Relaxed structures from a DFT study of Cu on Ga's site at the Ga core of the 90° Shockley partial in GaAs (F-43m)

They can include metastable forms and reference structures, such as a clean host or a free molecule. Learned potentials proposed many of the starting structures, and made any amorphous part.

The defect in the dipole's cell (As288CuGa287, charge -2), relaxed in r2SCAN:
576
Lattice="19.6274 -19.6999 0.0151 21.968 19.6999 -0.0305 0 0 16.0337" pbc="T T T"
As 15.681 -13.528 0.01
As 22.629 -13.542 0.006
Ga 18.006 -12.709 0.01
As 10.981 -10.244 0.021
As 17.973 -10.249 0.007
Ga 20.295 -9.434 0.005
As 20.327 -6.976 0.005
As 27.203 -6.995 -0.001
Ga 22.645 -6.153 0.002
Ga 29.506 -6.203 0.018
Ga 8.596 -6.105 0.016
As 8.507 -3.652 0.015
As 22.765 -3.692 0
As 29.558 -3.743 0.011
Ga 3.809 -2.863 0.013
Ga 18.19 -2.858 0.001
Ga 25.084 -2.863 -0.007
As 18.527 -0.417 -0.001
Ga 1.108 0.415 0.022
As 35.445 2.831 0.004
As 21.134 2.873 -0.006
Ga 16.583 3.719 0.024
Ga 23.461 3.706 -0.007
Ga 37.757 3.714 -0.013
As 30.601 6.111 0.029
As 16.694 6.168 -0.006
As 23.576 6.162 -0.003
Ga 18.975 6.977 -0.003
Ga 25.903 6.978 0.002
Ga 32.938 6.967 -0.001
As 12.129 9.409 -0.009
As 19.016 9.431 0.001
As 25.944 9.439 -0.002
Ga 14.423 10.199 0.019
Ga 21.309 10.259 -0.006
Ga 28.269 10.267 0.01
As 21.277 12.717 -0.01
As 28.246 12.73 -0.007
Ga 16.683 13.463 -0.01
Ga 23.578 13.544 -0.012
As 23.471 16 -0.022
Ga 18.846 16.8 -0.021
As 3.448 -0.414 0.075
Ga 7.922 0.408 0.053
Ga 30.585 3.624 0.083
As 14.402 12.643 0.067
Ga 31.867 -3.016 0.21
Ga 13.929 0.688 0.285
As 32.423 -0.626 0.713
Ga 11.672 0.626 1.29
As 34.717 -0.61 1.747
Ga 12.183 -6.037 1.944
As 12.247 -3.561 1.853
As 28.788 -0.47 1.95
Ga 24.324 0.428 1.933
As 10.982 2.943 1.872
Ga 13.253 3.794 1.931
Ga 8.725 6.991 1.924
As 16.981 -16.814 2.011
Ga 19.288 -15.986 2.015
As 19.174 -13.533 2.011
As 26.055 -13.51 1.985
Ga 14.473 -12.738 2.015
Ga 21.483 -12.718 2.007
As 14.469 -10.257 2.009
As 21.444 -10.262 2.006
As 28.311 -10.269 1.986
Ga 30.618 -9.509 1.998
Ga 9.817 -9.379 2.03
Ga 16.806 -9.429 2.013
Ga 23.749 -9.438 2.004
As 30.602 -7.078 2.01
As 16.843 -6.963 2.018
As 23.772 -6.984 2.004
As 9.831 -6.889 2.016
Ga 26.077 -6.177 2
Ga 19.181 -6.149 2.011
As 5.025 -3.666 2.026
As 19.308 -3.691 2.015
As 26.167 -3.718 1.998
Ga 35.104 -3.031 2.006
Ga 21.644 -2.856 2.001
Ga 28.47 -2.93 2.013
Ga 14.693 -2.801 1.981
As 21.972 -0.408 1.984
Ga 17.5 0.413 2.038
Ga 39.271 0.432 1.972
As 4.236 2.871 1.999
As 17.724 2.866 2.01
As 24.635 2.876 1.986
Ga 34.154 3.579 2.008
Ga 6.496 3.747 1.953
Ga 20.016 3.692 2.01
Ga 27.005 3.673 1.997
As 27.086 6.143 2
As 34.101 6.08 1.995
As 13.262 6.226 1.985
As 20.121 6.15 2
Ga 15.562 6.966 1.996
Ga 22.424 6.984 2.002
Ga 29.433 6.951 2.04
As 15.575 9.411 2.021
As 22.468 9.444 2.001
As 29.462 9.438 2.014
Ga 17.86 10.232 2.005
Ga 24.78 10.272 2.001
As 17.827 12.684 2.006
As 24.759 12.734 1.995
Ga 20.11 13.52 1.995
Ga 27.078 13.574 2.001
As 20.001 15.976 1.983
Ga 22.281 16.816 1.98
As 21.955 19.273 1.985
Ga 32.888 -6.305 2.112
Ga 7.349 -2.784 2.061
As 15.214 -0.401 2.066
Ga 4.654 0.423 2.062
As 31.708 2.776 2.135
As 32.853 -3.871 2.234
As 7.035 -0.333 2.197
Ga 31.036 0.398 2.446
As 11.759 -0.351 3.63
Ga 11.206 -2.734 3.915
As 38.074 -0.429 3.914
Ga 27.646 0.408 3.907
Ga 35.693 0.417 3.882
Ga 9.874 3.792 3.898
As 9.851 6.227 3.936
As 20.438 -16.824 4.018
Ga 22.733 -15.998 4.021
As 15.677 -13.54 4.014
As 22.624 -13.547 4.013
Ga 18.004 -12.718 4.013
Ga 24.921 -12.728 4.003
As 10.982 -10.255 4.026
As 17.975 -10.261 4.011
As 24.869 -10.279 4.007
Ga 27.168 -9.487 3.993
Ga 13.307 -9.38 4.005
Ga 20.296 -9.442 4.01
As 20.331 -6.985 4.009
As 27.16 -7.049 4.004
As 13.327 -6.894 3.984
Ga 29.467 -6.332 4.013
Ga 22.644 -6.156 4.006
Ga 15.687 -6.107 4.023
Ga 8.676 -5.99 4.027
As 29.459 -3.914 4.002
As 36.232 -3.769 4.03
As 22.762 -3.699 4.002
As 15.785 -3.646 4.031
As 8.704 -3.486 4.03
Ga 3.784 -2.875 4.018
Ga 25.075 -2.875 3.998
Ga 18.165 -2.848 4.02
As 3.443 -0.421 4.015
As 25.348 -0.421 3.973
Ga 1.127 0.421 3.994
Ga 20.873 0.42 4.025
As 28.149 2.833 4.024
As 14.282 2.871 3.958
As 21.163 2.871 4.007
As 35.413 2.861 3.996
As 7.58 3 3.984
Ga 16.578 3.671 4.003
Ga 23.488 3.702 3.999
Ga 37.752 3.702 3.977
As 16.673 6.131 4.008
As 23.594 6.166 4.001
Ga 12.147 7.003 3.988
Ga 18.969 6.951 4.004
Ga 25.921 6.991 4.002
Ga 32.94 6.952 4.008
As 12.126 9.437 4.008
As 19.005 9.408 4.006
As 25.968 9.461 4.001
Ga 14.435 10.184 4.033
Ga 21.299 10.245 4.005
Ga 28.299 10.308 4.01
As 21.267 12.704 4
As 28.307 12.791 3.999
Ga 16.682 13.477 4.017
Ga 23.568 13.532 3.996
As 23.453 15.987 3.986
Ga 18.846 16.817 3.98
As 18.529 -0.408 4.078
Ga 14.062 0.402 4.051
Ga 30.568 3.616 4.129
As 30.596 6.103 4.071
As 14.418 12.618 4.077
Ga 31.671 -3.043 4.237
Ga 8.079 0.611 4.284
As 31.158 -0.638 4.76
Ga 10.318 0.603 5.329
As 28.855 -0.615 5.766
As 34.776 -0.477 5.93
Ga 39.247 0.419 5.928
As 10.939 2.928 5.898
As 16.955 -16.824 6.016
Ga 19.27 -15.998 6.019
As 19.163 -13.542 6.021
As 26.049 -13.507 6.023
Ga 14.51 -12.698 6.019
Ga 21.476 -12.726 6.019
As 21.435 -10.27 6.017
As 28.311 -10.266 6.001
As 14.487 -10.232 6.006
Ga 30.615 -9.493 6.03
Ga 9.818 -9.384 6.03
Ga 16.822 -9.425 6.015
Ga 23.739 -9.448 6.009
As 30.601 -7.058 6.039
As 16.86 -6.969 6.01
As 23.757 -6.996 6.013
As 9.83 -6.895 6.029
Ga 19.193 -6.153 6.013
Ga 26.063 -6.206 6.01
Ga 12.18 -6.043 6.009
As 26.128 -3.757 6.01
As 5 -3.696 6.014
As 19.322 -3.7 6.01
As 12.234 -3.56 6.008
Ga 28.424 -3.019 5.985
Ga 21.655 -2.865 6.01
Ga 35.075 -2.943 6.018
Ga 7.309 -2.805 6.012
As 21.992 -0.418 6.019
Ga 24.306 0.439 5.998
As 4.237 2.877 6.012
As 17.698 2.863 6.015
As 24.627 2.884 6.01
Ga 13.239 3.702 5.971
Ga 20.011 3.681 6.006
Ga 26.978 3.703 6.003
Ga 34.232 3.695 6.038
Ga 6.509 3.75 6.016
As 20.118 6.143 6.01
As 13.251 6.156 5.991
As 27.076 6.164 6.014
As 34.154 6.157 6.011
Ga 15.55 6.943 6.018
Ga 8.72 6.991 5.96
Ga 22.426 6.972 6.005
Ga 29.419 6.979 6.048
As 15.568 9.391 6.038
As 22.464 9.433 6.007
As 29.457 9.456 6.022
Ga 17.86 10.211 6.012
Ga 24.777 10.258 6.005
As 17.833 12.662 6.01
As 24.749 12.717 5.999
Ga 20.11 13.525 6.002
Ga 27.065 13.551 5.997
As 20.001 15.985 5.989
Ga 22.283 16.825 5.989
As 21.971 19.285 5.963
Ga 32.896 -6.296 6.091
Ga 14.65 -2.775 6.057
As 6.753 -0.398 6.09
Ga 4.473 0.413 6.053
Ga 17.326 0.419 6.074
As 31.906 2.828 6.149
As 32.864 -3.859 6.169
As 14.934 -0.33 6.202
Ga 32.546 0.444 6.453
As 10.205 -0.379 7.641
Ga 10.821 -2.762 7.917
As 25.505 -0.42 7.94
Ga 27.894 0.422 7.9
Ga 35.926 0.392 7.888
Ga 9.886 3.763 7.932
As 20.428 -16.826 8.024
Ga 22.723 -16 8.024
As 15.681 -13.529 8.027
As 22.628 -13.542 8.023
Ga 18.006 -12.71 8.028
Ga 24.916 -12.686 8.018
As 17.973 -10.251 8.026
As 10.981 -10.246 8.039
As 24.881 -10.24 8.015
Ga 13.317 -9.409 8.015
Ga 20.295 -9.436 8.023
Ga 27.189 -9.447 8.007
As 20.328 -6.977 8.024
As 27.202 -6.994 8.016
As 13.358 -6.939 7.992
Ga 22.645 -6.154 8.02
Ga 29.504 -6.202 8.034
Ga 8.597 -6.106 8.034
Ga 15.709 -6.138 8.015
As 36.224 -3.796 8.004
As 8.506 -3.653 8.033
As 15.838 -3.688 8.011
As 22.766 -3.694 8.019
As 29.557 -3.742 8.027
Ga 3.807 -2.864 8.03
Ga 18.194 -2.866 8.017
Ga 25.084 -2.863 8.01
As 18.536 -0.425 8.02
As 38.222 -0.436 7.966
Ga 1.103 0.415 8.035
Ga 20.853 0.422 8.001
As 35.443 2.83 8.021
As 7.633 2.88 7.999
As 21.146 2.87 8.013
As 28.186 2.862 7.986
As 14.356 3 8.005
Ga 16.638 3.737 8.022
Ga 23.471 3.707 8.009
Ga 37.755 3.713 8.004
As 30.601 6.11 8.047
As 9.844 6.2 7.962
As 16.702 6.178 8.028
As 23.579 6.163 8.016
Ga 12.149 6.962 8.008
Ga 18.992 6.981 8.018
Ga 25.906 6.979 8.019
Ga 32.938 6.966 8.017
As 12.131 9.401 8.006
As 19.016 9.432 8.021
As 25.945 9.44 8.016
Ga 14.426 10.192 8.046
Ga 21.311 10.259 8.011
Ga 28.27 10.267 8.027
As 21.276 12.717 8.007
As 28.246 12.73 8.011
Ga 16.682 13.459 8.008
Ga 23.578 13.543 8.004
As 23.469 15.998 7.994
Ga 18.845 16.798 7.996
As 3.441 -0.415 8.089
Ga 7.912 0.4 8.072
Ga 30.585 3.624 8.101
As 14.4 12.637 8.084
Ga 31.866 -3.016 8.227
Ga 13.889 0.62 8.292
As 32.421 -0.626 8.73
Ga 11.645 0.623 9.334
As 34.717 -0.61 9.763
As 12.246 -3.56 9.872
As 10.976 2.941 9.919
As 16.981 -16.814 10.028
Ga 19.288 -15.986 10.031
As 19.174 -13.534 10.029
As 26.054 -13.511 10.004
Ga 14.473 -12.738 10.033
Ga 21.483 -12.718 10.026
As 14.468 -10.257 10.027
As 21.444 -10.263 10.024
As 28.31 -10.267 10.005
Ga 30.619 -9.511 10.021
Ga 9.817 -9.378 10.047
Ga 16.806 -9.429 10.032
Ga 23.749 -9.438 10.025
As 30.603 -7.08 10.021
As 16.843 -6.963 10.037
As 23.772 -6.984 10.023
As 9.83 -6.889 10.034
Ga 26.077 -6.178 10.018
Ga 19.181 -6.15 10.029
Ga 12.182 -6.036 9.96
As 5.022 -3.668 10.042
As 19.308 -3.691 10.036
As 26.167 -3.718 10.015
Ga 35.103 -3.03 10.023
Ga 21.643 -2.856 10.019
Ga 28.469 -2.93 10.03
Ga 14.694 -2.798 9.991
As 28.787 -0.47 9.967
As 21.971 -0.408 10.004
Ga 17.492 0.417 10.046
Ga 24.323 0.428 9.951
Ga 39.272 0.432 9.988
As 4.235 2.87 10.012
As 17.714 2.87 10.029
As 24.635 2.875 10.006
Ga 34.154 3.579 10.026
Ga 6.496 3.745 9.981
Ga 20.009 3.692 10.017
Ga 27.004 3.674 10.016
Ga 13.247 3.785 10.022
As 20.119 6.15 10.024
As 27.086 6.143 10.018
As 34.101 6.08 10.012
As 13.26 6.219 10.036
Ga 8.722 6.994 9.977
Ga 15.56 6.963 10.041
Ga 22.423 6.983 10.02
As 15.574 9.408 10.046
As 22.467 9.443 10.019
As 29.462 9.438 10.031
Ga 17.859 10.23 10.028
Ga 24.779 10.272 10.018
As 17.827 12.683 10.024
As 24.757 12.733 10.012
Ga 20.109 13.52 10.013
Ga 27.076 13.573 10.018
As 20.001 15.975 10
Ga 22.281 16.816 9.997
As 21.956 19.273 10.001
Ga 32.888 -6.306 10.13
Ga 7.345 -2.786 10.079
As 15.207 -0.4 10.082
Ga 4.646 0.422 10.076
Ga 29.433 6.951 10.057
As 32.853 -3.871 10.249
As 7.022 -0.337 10.212
As 31.708 2.775 10.153
Ga 31.033 0.398 10.463
As 11.758 -0.342 11.661
Ga 11.204 -2.719 11.931
As 38.076 -0.428 11.931
Ga 27.644 0.408 11.924
Ga 35.694 0.417 11.898
As 20.44 -16.824 12.034
Ga 22.736 -15.999 12.037
As 15.678 -13.54 12.032
As 22.625 -13.547 12.03
Ga 18.004 -12.717 12.031
Ga 24.922 -12.731 12.026
As 10.982 -10.254 12.043
As 17.975 -10.259 12.03
As 24.872 -10.281 12.024
Ga 27.171 -9.487 12.017
Ga 13.307 -9.377 12.022
Ga 20.296 -9.441 12.028
As 20.33 -6.984 12.028
As 27.16 -7.049 12.022
As 13.326 -6.891 12
Ga 29.469 -6.335 12.028
Ga 22.644 -6.155 12.024
Ga 15.685 -6.098 12.038
Ga 8.674 -5.985 12.044
As 29.46 -3.917 12.017
As 36.233 -3.766 12.047
As 22.761 -3.698 12.02
As 15.779 -3.637 12.047
As 8.703 -3.482 12.047
Ga 3.783 -2.875 12.036
Ga 25.074 -2.875 12.015
Ga 18.159 -2.839 12.034
As 3.444 -0.421 12.033
As 25.346 -0.42 11.991
Ga 1.129 0.421 12.011
Ga 20.861 0.423 12.04
As 28.147 2.833 12.043
As 14.222 2.904 12.044
As 21.146 2.874 12.023
As 35.415 2.861 12.013
As 7.575 2.989 11.998
Ga 16.507 3.652 12.015
Ga 23.474 3.701 12.014
Ga 37.754 3.702 11.995
Ga 9.879 3.771 11.989
As 16.66 6.12 12.043
As 9.869 6.216 11.962
As 23.59 6.165 12.019
Ga 18.949 6.945 12.026
Ga 25.917 6.99 12.019
Ga 32.94 6.953 12.025
As 12.125 9.439 12.022
As 19.002 9.405 12.026
As 25.966 9.46 12.018
Ga 21.295 10.244 12.022
Ga 28.297 10.308 12.027
As 21.267 12.703 12.017
As 28.306 12.791 12.016
Ga 16.683 13.48 12.036
Ga 23.567 13.531 12.013
As 23.453 15.987 12.003
Ga 18.848 16.819 11.997
As 18.516 -0.399 12.094
Ga 14.061 0.467 12.055
Ga 30.567 3.616 12.147
As 30.595 6.103 12.089
Ga 12.172 7.001 12.077
Ga 14.432 10.187 12.061
As 14.42 12.621 12.093
Ga 31.671 -3.044 12.254
Ga 8.088 0.595 12.292
As 31.156 -0.638 12.778
Ga 10.314 0.658 13.35
As 28.853 -0.617 13.782
As 34.777 -0.475 13.947
Ga 39.251 0.421 13.946
As 11.043 2.914 13.904
As 16.959 -16.823 14.033
Ga 19.274 -15.998 14.036
As 19.164 -13.541 14.038
As 26.056 -13.513 14.04
Ga 14.51 -12.696 14.035
Ga 21.477 -12.727 14.036
As 21.436 -10.27 14.034
As 28.316 -10.27 14.018
As 14.487 -10.229 14.023
Ga 30.619 -9.489 14.046
Ga 9.817 -9.381 14.046
Ga 16.821 -9.419 14.032
Ga 23.741 -9.449 14.026
As 16.857 -6.962 14.027
As 23.758 -6.997 14.03
As 9.83 -6.892 14.044
Ga 26.064 -6.206 14.027
Ga 19.191 -6.147 14.03
Ga 12.179 -6.034 14.024
As 26.128 -3.757 14.027
As 4.999 -3.696 14.031
As 19.317 -3.694 14.026
As 12.233 -3.553 14.023
Ga 28.426 -3.023 14.001
Ga 21.651 -2.861 14.026
Ga 35.076 -2.941 14.034
Ga 7.308 -2.802 14.03
As 21.984 -0.415 14.035
Ga 24.3 0.439 14.015
As 4.236 2.875 14.029
As 17.666 2.876 14.033
As 24.617 2.885 14.026
Ga 6.511 3.741 14.03
Cu 13.243 3.717 13.993
Ga 19.979 3.678 14.022
Ga 26.971 3.702 14.019
As 13.252 6.058 14.01
As 20.11 6.141 14.027
As 27.074 6.164 14.031
As 34.155 6.158 14.028
Ga 15.485 6.942 14.037
Ga 8.732 6.982 13.978
Ga 22.416 6.97 14.021
As 22.462 9.431 14.023
As 29.456 9.456 14.039
Ga 17.856 10.219 14.029
Ga 24.775 10.257 14.022
As 17.838 12.669 14.026
As 24.748 12.716 14.016
Ga 20.112 13.53 14.019
Ga 27.063 13.551 14.013
As 20.004 15.989 14.005
Ga 22.286 16.828 14.006
As 21.975 19.288 13.982
As 30.602 -7.054 14.055
Ga 32.897 -6.293 14.107
Ga 14.645 -2.748 14.071
As 6.756 -0.398 14.109
Ga 4.479 0.413 14.07
Ga 17.305 0.436 14.089
Ga 34.233 3.695 14.055
Ga 29.417 6.979 14.065
As 15.574 9.396 14.056
As 32.865 -3.857 14.186
As 14.917 -0.308 14.212
As 31.907 2.828 14.166
Ga 32.546 0.444 14.469
As 10.212 -0.375 15.649
Ga 10.818 -2.753 15.931
Ga 27.895 0.421 15.917
Ga 35.927 0.393 15.905
Ga 9.908 3.736 15.873
As 20.43 -16.826 16.043
Ga 22.726 -16.001 16.042
Ga 24.918 -12.689 16.028
As 24.884 -10.242 16.031
Ga 13.317 -9.405 16.031
Ga 27.193 -9.447 16.019
As 13.357 -6.935 16.007
Ga 15.707 -6.128 16.033
As 36.226 -3.792 16.021
As 15.832 -3.676 16.025
As 25.505 -0.419 15.955
As 38.224 -0.434 15.983
Ga 20.845 0.424 16.018
As 7.638 2.883 16.017
As 28.184 2.861 16
As 14.314 3.037 15.954
As 9.866 6.184 15.969
Ga 12.174 6.969 15.954
